Relaxed crystal structures

TiVRe2 (Fm-3m), relaxed in r2SCAN+rVV10:
{"group": "Fm-3m", "cell": {"a": 6.104}, "sites": [["Ti", "4a", 0, 0, 0], ["V", "4b", 0.5, 0.5, 0.5], ["Re", "8c", 0.25, 0.25, 0.25]]}

Hf2RePd (Fm-3m), relaxed in r2SCAN+rVV10:
{"group": "Fm-3m", "cell": {"a": 6.537}, "sites": [["Re", "4a", 0, 0, 0], ["Pd", "4b", 0.5, 0.5, 0.5], ["Hf", "8c", 0.25, 0.25, 0.25]]}

Zr2RePd (Fm-3m), relaxed in r2SCAN+rVV10:
{"group": "Fm-3m", "cell": {"a": 6.597}, "sites": [["Re", "4a", 0, 0, 0], ["Pd", "4b", 0.5, 0.5, 0.5], ["Zr", "8c", 0.25, 0.25, 0.25]]}

Sc2RePt (Fm-3m), relaxed in r2SCAN+rVV10:
{"group": "Fm-3m", "cell": {"a": 6.464}, "sites": [["Re", "4a", 0, 0, 0], ["Pt", "4b", 0.5, 0.5, 0.5], ["Sc", "8c", 0.25, 0.25, 0.25]]}

Zr2ReNi (Fm-3m), relaxed in r2SCAN+rVV10:
{"group": "Fm-3m", "cell": {"a": 6.49}, "sites": [["Re", "4a", 0, 0, 0], ["Ni", "4b", 0.5, 0.5, 0.5], ["Zr", "8c", 0.25, 0.25, 0.25]]}

Hf2ReCu (Fm-3m), relaxed in r2SCAN+rVV10:
{"group": "Fm-3m", "cell": {"a": 6.476}, "sites": [["Re", "4a", 0, 0, 0], ["Cu", "4b", 0.5, 0.5, 0.5], ["Hf", "8c", 0.25, 0.25, 0.25]]}

Hf2ReAu (Fm-3m), relaxed in r2SCAN+rVV10:
{"group": "Fm-3m", "cell": {"a": 6.619}, "sites": [["Re", "4a", 0, 0, 0], ["Au", "4b", 0.5, 0.5, 0.5], ["Hf", "8c", 0.25, 0.25, 0.25]]}

Zr2ReRh (Fm-3m), relaxed in r2SCAN+rVV10:
{"group": "Fm-3m", "cell": {"a": 6.547}, "sites": [["Re", "4a", 0, 0, 0], ["Rh", "4b", 0.5, 0.5, 0.5], ["Zr", "8c", 0.25, 0.25, 0.25]]}

Zr2ReTc (Fm-3m), relaxed in r2SCAN+rVV10:
{"group": "Fm-3m", "cell": {"a": 6.551}, "sites": [["Re", "4a", 0, 0, 0], ["Tc", "4b", 0.5, 0.5, 0.5], ["Zr", "8c", 0.25, 0.25, 0.25]]}

Zr2WPd (Fm-3m), no spin, relaxed in r2SCAN+rVV10:
{"group": "Fm-3m", "cell": {"a": 6.632}, "sites": [["W", "4a", 0, 0, 0], ["Pd", "4b", 0.5, 0.5, 0.5], ["Zr", "8c", 0.25, 0.25, 0.25]]}

Hf2ReAl (Fm-3m), relaxed in r2SCAN+rVV10:
{"group": "Fm-3m", "cell": {"a": 6.588}, "sites": [["Re", "4a", 0, 0, 0], ["Al", "4b", 0.5, 0.5, 0.5], ["Hf", "8c", 0.25, 0.25, 0.25]]}

Zr2ReCu (Fm-3m), relaxed in r2SCAN+rVV10:
{"group": "Fm-3m", "cell": {"a": 6.542}, "sites": [["Re", "4a", 0, 0, 0], ["Cu", "4b", 0.5, 0.5, 0.5], ["Zr", "8c", 0.25, 0.25, 0.25]]}

HfZrReCu (F-43m), relaxed in r2SCAN+rVV10:
{"group": "F-43m", "cell": {"a": 6.509}, "sites": [["Re", "4a", 0, 0, 0], ["Cu", "4b", 0.5, 0.5, 0.5], ["Zr", "4c", 0.25, 0.25, 0.25], ["Hf", "4d", 0.75, 0.75, 0.75]]}
